Relaxed structures from a DFT study of the aqueous equilibrium [TaO(OH)3(H2O)2] + C4H7NO4 ⇌ [Ta(C4H5NO4)(OH)3] + 3 H2O; ligand, in any protonation state: iminodiacetate

They can include metastable forms and fragments. Learned potentials proposed many of the starting structures.

A dissolved species (4 C, 8 H, 1 N, 7 O and 1 Ta atoms, singlet), relaxed in B3LYP-D4 in a continuum of water:
21
pbc="F F F"
Ta 0.534 -1.184 0.793
N 0.022 1.001 0.11
C 0.663 1.272 -1.197
C 0.89 -0.014 -1.977
O 1.122 -0.012 -3.179
O 0.86 -1.096 -1.247
C -1.445 1.196 0.131
C -2.182 -0.124 -0.054
O -1.461 -1.183 0.188
O -3.368 -0.161 -0.361
H 0.439 1.623 0.806
H 1.656 1.711 -1.018
H 0.079 1.983 -1.797
H -1.735 1.58 1.121
H -1.77 1.923 -0.625
O 2.382 -0.701 0.987
O 0.048 -0.612 2.533
O 0.529 -3.083 0.918
H 3.028 -0.552 0.28
H -0.211 0.194 3.003
H -0.079 -3.761 0.586

A dissolved species (4 C, 10 H, 1 N, 8 O and 1 Ta atoms, singlet), relaxed in B3LYP-D4 in a continuum of water:
24
pbc="F F F"
Ta -1.085 0.587 1.454
N 1.517 -0.151 -0.981
C 0.825 0.616 -2.054
C -0.591 1.092 -1.745
O -0.931 1.231 -0.508
O -1.317 1.396 -2.688
C 1.248 -1.616 -0.915
C -0.033 -2.07 -0.215
O -0.64 -1.271 0.587
O -0.385 -3.235 -0.409
H 1.364 0.295 -0.022
H 1.421 1.523 -2.238
H 0.822 0.016 -2.972
H 1.268 -2.021 -1.934
H 2.079 -2.066 -0.353
O 0.925 0.847 1.454
O -2.924 -0.036 1.287
O -1.574 2.396 1.888
O -0.937 -0.037 3.271
H 2.526 -0.05 -1.151
H 1.471 0.409 2.123
H -3.2 -0.935 1.055
H -1.716 3.118 1.257
H -0.131 -0.037 3.809

A dissolved species (4 C, 12 H, 1 N, 9 O and 1 Ta atoms, singlet), relaxed in B3LYP-D4 in a continuum of water:
27
pbc="F F F"
Ta 2.011 -0.984 0.783
N -1.284 1.409 -0.683
C -2.448 0.822 -1.405
C -2.474 -0.713 -1.338
O -1.388 -1.313 -1.068
O -3.565 -1.255 -1.592
C -1.402 1.473 0.803
C -0.05 1.274 1.479
O 0.893 0.849 0.707
O 0.059 1.471 2.689
H -0.433 0.862 -0.899
H -2.364 1.119 -2.46
H -3.369 1.25 -0.991
H -2.053 0.654 1.141
H -1.86 2.427 1.091
O 2.419 -0.495 2.607
O 3.007 -2.631 0.82
O 3.361 0.026 -0.169
O 0.296 -1.814 1.096
O 1.23 -1.212 -1.302
H -1.102 2.354 -1.047
H 1.898 0.22 3.018
H 3.948 -2.712 0.6
H 3.344 0.514 -1.003
H -0.491 -1.73 0.52
H 0.232 -1.209 -1.383
H 1.585 -0.658 -2.014

A dissolved species (4 C, 10 H, 1 N, 8 O and 1 Ta atoms, singlet), relaxed in B3LYP-D4 in a continuum of water:
24
pbc="F F F"
Ta -0.137 1.293 -0.376
N 0.22 -1.048 -0.096
C -0.527 -1.557 1.076
C -1.034 -0.43 1.959
O -0.982 0.758 1.413
O -1.487 -0.635 3.076
C 1.664 -1.337 -0.061
C 2.375 -0.206 0.654
O 1.714 0.913 0.652
O 3.492 -0.339 1.15
H -0.178 -1.47 -0.936
H 0.087 -2.24 1.678
H -1.41 -2.117 0.735
H 2.046 -1.362 -1.093
H 1.883 -2.305 0.412
O 0.796 3.009 -0.265
O -1.611 2.582 -0.569
O 0.465 0.904 -2.153
O -1.927 0.006 -1.223
H 1.726 2.942 0.004
H -2.52 2.255 -0.633
H 0.316 0.119 -2.7
H -2.702 -0.088 -0.642
H -2.268 0.352 -2.065

A dissolved species with 12 outer waters (4 C, 32 H, 1 N, 19 O and 1 Ta atoms, singlet), relaxed in B3LYP-D4 in a continuum of water:
57
pbc="F F F"
Ta -0.891 0.488 0.516
N -0.981 2.674 -0.429
C -0.749 2.591 -1.884
C -1.129 1.228 -2.441
O -1.243 1.045 -3.653
O -1.261 0.287 -1.554
C -2.254 3.313 -0.038
C -3.328 2.278 0.254
O -2.895 1.077 0.488
O -4.518 2.591 0.304
H -0.213 3.201 -0.008
H 0.328 2.712 -2.079
H -1.281 3.38 -2.433
H -2.098 3.869 0.899
H -2.611 4.024 -0.796
O 0.964 0.502 0.004
O -0.613 1.323 2.183
O -1.258 -1.291 0.95
H 1.361 0.366 -0.923
H -0.228 2.219 2.419
H -1.037 -2.242 0.666
O 1.866 -3.894 1.347
H 2.203 -2.964 1.376
H 1.762 -4.155 2.274
O 4.055 -1.559 -1.225
H 4.936 -1.161 -1.163
H 3.678 -1.5 -0.312
O -0.577 -3.648 0.166
H 0.311 -3.798 0.584
H -1.166 -4.376 0.48
O 2.137 0.133 -2.278
H 2.866 -0.476 -2.008
H 1.599 -0.368 -2.939
O -2.298 -5.619 1.004
H -2.414 -5.625 1.968
H -1.994 -6.515 0.791
O 0.53 -1.188 -4.109
H 0.055 -1.818 -3.519
H -0.107 -0.45 -4.188
O 0.584 3.642 2.554
H 0.856 3.858 3.459
H 1.404 3.328 2.099
O -1.146 -2.473 -2.313
H -1.303 -1.555 -2.014
H -0.88 -2.953 -1.498
O -6.266 0.566 1.106
H -7.139 0.982 1.156
H -5.662 1.288 0.819
O 2.734 -1.322 1.176
H 2.023 -0.733 0.838
H 3.226 -0.758 1.821
O 2.586 2.388 1.183
H 3.09 2.845 0.493
H 2.013 1.736 0.708
O 3.931 0.568 2.792
H 4.891 0.643 2.68
H 3.551 1.296 2.245

A dissolved species with 12 outer waters (4 C, 32 H, 1 N, 19 O and 1 Ta atoms, singlet), relaxed in B3LYP-D4 in a continuum of water:
57
pbc="F F F"
Ta 0.875 -0.716 -0.632
N -0.247 1.322 -1.136
C 0.416 1.934 -2.305
C 1.018 0.869 -3.207
O 1.392 1.12 -4.354
O 1.16 -0.296 -2.654
C -1.699 1.098 -1.298
C -2.046 -0.375 -1.399
O -1.062 -1.197 -1.214
O -3.203 -0.751 -1.6
H -0.129 1.939 -0.322
H 1.255 2.553 -1.953
H -0.263 2.58 -2.879
H -2.228 1.486 -0.416
H -2.095 1.622 -2.18
O 2.507 0.2 -0.325
O 0.271 -0.503 1.178
O 1.317 -2.557 -0.76
H 3.198 0.575 -0.956
H 0.678 0.178 1.764
H 0.641 -3.28 -0.538
O -3.073 -3.127 -0.099
H -3.26 -2.411 -0.746
H -3.898 -3.626 -0.005
O 1.81 1.532 2.137
H 2.396 1.505 2.908
H 2.349 1.253 1.369
O 4.32 1.059 -2.001
H 4.204 1.991 -2.242
H 4.183 0.555 -2.841
O -0.492 -4.318 -0.04
H -1.382 -3.937 -0.207
H -0.424 -4.298 0.945
O -2.022 -1.689 2.095
H -2.453 -2.146 1.34
H -1.201 -1.292 1.72
O -2.729 1.112 2.067
H -2.587 0.147 2.15
H -2.933 1.44 2.972
O -0.562 -4.008 2.728
H -1.085 -3.176 2.648
H 0.282 -3.734 3.118
O -3.175 2.423 4.483
H -2.564 3.165 4.245
H -2.772 2.003 5.257
O -0.612 2.797 1.485
H -1.3 2.11 1.668
H 0.231 2.416 1.806
O -1.526 4.413 3.524
H -0.782 4.662 4.093
H -1.122 3.902 2.778
O 3.757 -0.425 -4.248
H 4.348 -0.4 -5.016
H 2.933 0.033 -4.526
O 3.329 -2.908 -2.868
H 3.417 -2.046 -3.322
H 2.637 -2.777 -2.192

A dissolved species with 12 outer waters (4 C, 34 H, 1 N, 20 O and 1 Ta atoms, singlet), relaxed in B3LYP-D4 in a continuum of water:
60
pbc="F F F"
Ta -0.981 0.187 -0.616
N -2.075 -1.931 -0.704
C -3.414 -1.79 -1.299
C -3.38 -0.713 -2.362
O -4.239 -0.623 -3.237
O -2.388 0.117 -2.239
C -1.214 -2.931 -1.371
C -0.064 -2.278 -2.114
O 0.165 -1.041 -1.786
O 0.615 -2.886 -2.939
H -2.192 -2.223 0.269
H -4.111 -1.452 -0.517
H -3.792 -2.737 -1.709
H -0.766 -3.592 -0.613
H -1.786 -3.563 -2.065
O 0.68 1.082 0.061
O -0.869 1.93 -1.594
O -2.297 0.596 0.658
O -0.213 -1.153 1.031
H 1.154 0.649 0.782
H -1.602 2.042 -2.218
H -2.641 0.157 1.495
H -0.189 -0.653 1.904
H 0.713 -1.497 0.853
O 2.492 -0.896 -3.837
H 2.979 -0.775 -2.991
H 1.855 -1.612 -3.631
O 2.221 -2.031 0.457
H 2.726 -1.429 -0.143
H 2.791 -2.157 1.23
O -0.311 0.266 3.256
H -0.315 1.231 3.035
H 0.372 0.133 3.953
O -2.939 -0.522 2.953
H -2.812 -1.478 2.768
H -2.058 -0.245 3.296
O 1.231 1.631 -3.669
H 0.479 1.596 -3.046
H 1.56 0.705 -3.746
O -0.483 4.055 0.168
H 0.435 4.351 -0.032
H -0.64 3.318 -0.467
O -0.504 2.94 2.678
H 0.07 3.51 3.211
H -0.47 3.324 1.763
O 3.634 -0.422 -1.307
H 4.597 -0.482 -1.213
H 3.421 0.545 -1.274
O 2.673 2.169 -1.334
H 1.908 1.82 -0.799
H 2.323 2.119 -2.253
O 2.147 4.754 -0.518
H 2.716 4.958 0.239
H 2.436 3.858 -0.821
O 1.596 -0.129 5.211
H 2.496 -0.143 4.848
H 1.501 -0.987 5.654
O -2.08 -3.045 2.136
H -1.173 -2.72 1.991
H -1.991 -3.911 2.561

A dissolved species with 12 outer waters (4 C, 34 H, 1 N, 20 O and 1 Ta atoms, singlet), relaxed in B3LYP-D4 in a continuum of water:
60
pbc="F F F"
Ta 0.158 -0.128 -1.228
N -1.19 -2.096 -1.253
C -2.428 -1.871 -2.015
C -2.134 -0.929 -3.165
O -2.865 -0.839 -4.148
O -1.065 -0.21 -2.994
C -0.395 -3.261 -1.701
C 0.968 -2.858 -2.233
O 1.273 -1.599 -2.092
O 1.727 -3.675 -2.743
H -1.426 -2.23 -0.27
H -3.159 -1.368 -1.364
H -2.878 -2.806 -2.376
H -0.228 -3.95 -0.861
H -0.922 -3.821 -2.487
O 1.739 0.743 -0.3
O 0.671 1.404 -2.382
O -1.277 0.544 -0.194
O 0.556 -1.418 0.553
H 1.892 0.369 0.58
H 0.169 1.397 -3.212
H -1.904 0.09 0.472
H 0.298 -1.064 1.458
H 1.467 -1.83 0.619
O -2.712 -0.594 1.608
H -1.975 -0.674 2.251
H -3.309 0.107 1.976
O 0.156 3.998 -1.512
H 0.376 3.112 -1.882
H 0.698 4.02 -0.697
O 1.145 -1.289 5.114
H 1.977 -1.736 4.889
H 1.412 -0.563 5.7
O 2.988 -2.481 0.58
H 3.516 -1.823 0.067
H 3.403 -2.518 1.454
O -0.359 2.172 2.031
H 0.446 2.664 1.752
H -0.636 1.714 1.211
O 4.103 -0.515 -1.023
H 4.864 0.016 -0.746
H 3.311 0.06 -0.898
O 1.782 3.305 0.676
H 2.666 3.591 0.952
H 1.9 2.424 0.242
O -0.226 -0.457 2.88
H 0.279 -0.719 3.687
H -0.141 0.519 2.784
O -2.771 3.578 1.772
H -1.895 3.214 2.032
H -2.741 3.501 0.787
O -4.272 1.433 2.562
H -5.143 1.484 2.14
H -3.79 2.25 2.265
O -2.405 3.064 -0.933
H -1.548 3.511 -1.131
H -2.129 2.143 -0.753
O 4.303 -2.455 -3.079
H 3.435 -2.904 -3.016
H 4.247 -1.744 -2.407
